Relaxed point defects in Bi2Ge2S5 (P-3m1)

Each is one defect in a periodic cell, named by the atoms that it adds and removes. Nearby atoms may have rearranged, and its site needn't be the most stable one. Unless it was free, the lattice is the bulk crystal's, which may come from another functional.

S in place of one Ge atom (Bi14Ge13S36, charge +2), loosely relaxed in r2SCAN+rVV10:
63
Lattice="7.8499 6.7982 0 -1.9625 10.1973 0 0 0 15.658" pbc="T T T"
S 0.074 6.916 0.034
S 0.161 0.244 0.104
S 1.727 3.209 0.09
S 0.243 2.072 0.963
Ge 3.998 8.928 1.491
Ge 1.712 5.732 1.623
Ge 0.062 9.041 1.595
Ge 5.739 5.709 1.725
Ge 1.991 12.264 1.671
Ge 5.859 12.476 1.69
S -0.008 4.694 3.034
S 5.79 7.826 3.035
S 1.856 7.905 2.994
S 5.94 14.761 2.993
S 4.023 4.588 3.092
S 0.264 11.202 3.105
S 3.995 11.462 3.062
Bi 1.975 3.409 4.93
Bi 0.012 6.766 5.01
Bi 3.981 6.775 5.009
Bi -1.909 10.202 4.966
Bi 5.898 10.159 5.035
Bi 3.942 13.594 4.987
Bi 2 10.172 5.057
S 0.082 2.289 6.433
S 1.966 5.593 6.446
S 5.972 5.725 6.446
S 1.973 12.491 6.435
S 0.034 9.117 6.476
S 4.068 9.05 6.53
S 5.909 12.414 6.461
S 3.869 11.358 9.135
S -0.032 4.628 9.192
S 3.94 4.616 9.179
S 1.945 7.957 9.204
S 5.885 7.956 9.223
S -0.078 11.304 9.249
S 5.868 14.823 9.21
Bi 1.942 10.202 10.635
Bi 5.866 10.214 10.63
Bi 3.897 13.61 10.583
Bi 1.915 3.456 10.68
Bi -0.002 6.829 10.706
Bi 3.91 6.804 10.69
Bi 7.835 6.795 10.742
S 0.023 2.477 12.533
S 1.891 5.671 12.592
S 4.041 9.092 12.639
S 0.048 9.161 12.595
S 1.908 12.57 12.58
S 5.731 5.533 12.696
S 5.892 12.503 12.68
Ge 0.013 4.499 13.949
Ge 4.075 4.355 14.042
Ge 0.134 11.267 13.963
Ge 5.723 14.48 14.128
Ge 1.855 7.874 14.19
Ge 5.654 8.041 14.156
Ge 3.901 11.213 14.242
S 5.703 10.205 15.524
S 3.966 13.471 15.507
S 3.954 7.016 15.627
S 1.954 10.235 15.635

S in place of one Ge atom (Bi14Ge13S36), loosely relaxed in r2SCAN+rVV10:
63
Lattice="7.8499 6.7982 0 -1.9625 10.1973 0 0 0 15.658" pbc="T T T"
S 5.981 9.805 0.146
S -0.246 1.973 0.92
Ge 1.875 5.608 1.506
Ge 5.774 5.607 1.509
Ge 1.85 12.486 1.623
Ge 4.049 8.968 1.653
Ge 0.134 9.081 1.733
Ge 5.934 12.467 1.772
S 3.957 4.437 3.049
S -0.045 4.614 3.044
S 0.128 11.289 3.005
S 4.016 11.369 3.043
S 5.903 14.607 3.019
S 1.856 7.99 3.145
S 5.648 7.87 3.192
Bi -1.95 10.201 4.944
Bi 1.946 3.399 4.987
Bi -0.012 6.739 5.008
Bi 3.912 6.781 5.015
Bi 1.939 10.191 4.992
Bi 5.857 10.156 4.963
Bi 3.929 13.572 4.995
S 0.01 2.191 6.425
S 5.949 5.716 6.433
S 1.874 5.556 6.499
S 3.935 9.025 6.471
S -0.008 9.116 6.455
S 5.854 12.41 6.475
S 1.938 12.508 6.456
S 3.95 4.635 9.196
S 1.975 7.914 9.19
S 0.058 11.41 9.204
S 3.982 11.371 9.198
S 5.874 14.742 9.177
S 0.03 4.546 9.253
S 5.835 8.008 9.261
Bi 1.97 10.221 10.639
Bi 3.942 13.629 10.62
Bi 0.033 0.052 10.705
Bi 1.941 3.414 10.735
Bi -0.029 6.802 10.693
Bi 3.901 6.816 10.66
Bi 5.885 10.225 10.778
S 0.063 2.267 12.506
S 1.831 5.69 12.599
S 6.032 5.698 12.561
S 0.057 9.188 12.586
S 3.968 9.187 12.645
S 2.028 12.344 12.666
S 5.878 12.603 12.665
Ge 5.758 7.842 14.038
Ge -0.034 11.188 14.035
Ge 5.638 14.632 14.042
Ge 0.195 4.706 14.124
Ge 3.663 11.233 14.085
Ge 1.849 7.965 14.232
Ge 3.929 4.573 14.28
S 0.201 6.76 15.626
S 3.99 6.803 15.623
S 7.738 6.899 15.613
S 1.882 10.144 15.602
S 3.862 13.803 15.593
S 2.186 3.663 15.651

S in place of one Ge atom (Bi14Ge13S36, charge -2), loosely relaxed in r2SCAN+rVV10:
63
Lattice="7.8499 6.7982 0 -1.9625 10.1973 0 0 0 15.658" pbc="T T T"
S 4.012 13.798 0.039
S 0.098 6.786 0.07
S 3.803 6.811 0.101
S 1.828 10.034 0.094
S 5.344 10.473 0.147
S 7.155 9.511 0.363
Ge 1.989 5.625 1.531
Ge 0.156 8.951 1.534
Ge 5.897 5.481 1.636
Ge 3.869 8.85 1.679
Ge 1.895 12.309 1.73
Ge 5.816 12.485 1.662
S 3.974 4.482 3.01
S 0.101 11.381 3.029
S -0.115 4.615 3.145
S 1.913 7.926 3.136
S 5.736 7.991 3.15
S 3.881 11.433 3.103
S 5.764 14.756 3.141
Bi 1.91 3.411 4.93
Bi 7.822 6.823 4.919
Bi 5.851 10.18 4.935
Bi -0.032 6.733 4.988
Bi 3.932 6.821 4.996
Bi 1.886 10.208 5.018
Bi 3.912 13.604 5.038
S -0.022 2.312 6.414
S 1.905 5.639 6.475
S 5.938 5.762 6.477
S 3.886 9.045 6.478
S -0.073 9.144 6.465
S 1.888 12.501 6.473
S 5.847 12.477 6.498
S 0.018 11.448 9.148
S -0.001 4.605 9.231
S 3.897 4.607 9.203
S 5.877 7.864 9.212
S 3.966 11.325 9.184
S 5.975 14.721 9.202
S 1.929 7.873 9.266
Bi 2.011 3.412 10.66
Bi 0.025 6.76 10.748
Bi -1.928 10.175 10.672
Bi 1.961 10.224 10.657
Bi 5.873 10.161 10.697
Bi 3.977 13.597 10.681
Bi 3.964 6.777 10.768
S 6.064 5.685 12.51
S 5.712 12.311 12.524
S 1.983 12.505 12.512
S 0.049 2.227 12.631
S 2.028 5.679 12.631
S 0.086 9.164 12.594
S 3.888 9.2 12.551
Ge 3.889 11.311 13.766
Ge 3.96 4.56 14.206
Ge 0.117 10.994 14.157
Ge 5.832 14.706 14.192
Ge 0.272 4.242 14.312
Ge 1.967 7.76 14.252
Ge 6.372 7.896 14.262
S -1.827 9.953 15.507
S 2.232 3.604 15.586

S in place of one Ge atom (Bi14Ge13S36, charge +1, atomic moments summing to 0.7 μB), loosely relaxed in r2SCAN+rVV10:
63
Lattice="7.8499 6.7982 0 -1.9625 10.1973 0 0 0 15.658" pbc="T T T"
S 7.742 6.978 0.009
S 6.11 9.913 0.074
S -0.291 2.001 0.956
Ge 1.841 5.592 1.472
Ge 5.722 5.577 1.529
Ge 1.892 12.397 1.637
Ge 3.961 8.898 1.683
Ge 0.137 9.108 1.677
Ge 5.94 12.494 1.756
S 3.988 4.462 3.036
S -0.025 4.644 3.029
S 1.975 8.042 3.039
S 0.135 11.265 3.012
S 3.993 11.37 3.045
S 5.919 14.639 3
S 5.647 7.853 3.184
Bi 5.866 10.144 4.946
Bi 1.943 3.392 4.983
Bi -0.016 6.727 5.017
Bi 3.933 6.761 5.048
Bi -1.939 10.18 4.963
Bi 1.96 10.201 5.01
Bi 3.944 13.581 4.972
S 0.018 2.202 6.426
S 1.864 5.542 6.515
S 5.953 5.704 6.455
S 3.968 9.04 6.481
S -0.001 9.107 6.468
S 5.889 12.426 6.465
S 1.956 12.517 6.457
S 0.021 4.559 9.249
S 3.952 4.639 9.186
S 1.95 7.923 9.201
S 0.044 11.396 9.203
S 3.97 11.382 9.19
S 5.874 14.732 9.197
S 5.837 8.012 9.259
Bi 1.964 10.208 10.643
Bi 3.935 13.633 10.621
Bi 0.017 0.042 10.72
Bi 1.934 3.426 10.709
Bi -0.033 6.803 10.729
Bi 3.899 6.815 10.673
Bi 5.867 10.222 10.758
S 0.068 2.273 12.518
S 1.869 5.681 12.605
S 6.005 5.717 12.585
S 0.046 9.195 12.59
S 3.969 9.18 12.653
S 2.009 12.355 12.715
S 5.838 12.614 12.684
Ge 5.742 7.848 14.012
Ge 0.018 11.241 14.002
Ge 0.187 4.657 14.109
Ge 3.687 11.241 14.097
Ge 5.625 14.612 14.062
Ge 1.851 7.933 14.235
Ge 3.892 4.519 14.261
S 2.108 3.61 15.613
S 0.18 6.728 15.62
S 3.965 6.813 15.645
S 1.893 10.158 15.612
S 3.839 13.777 15.607
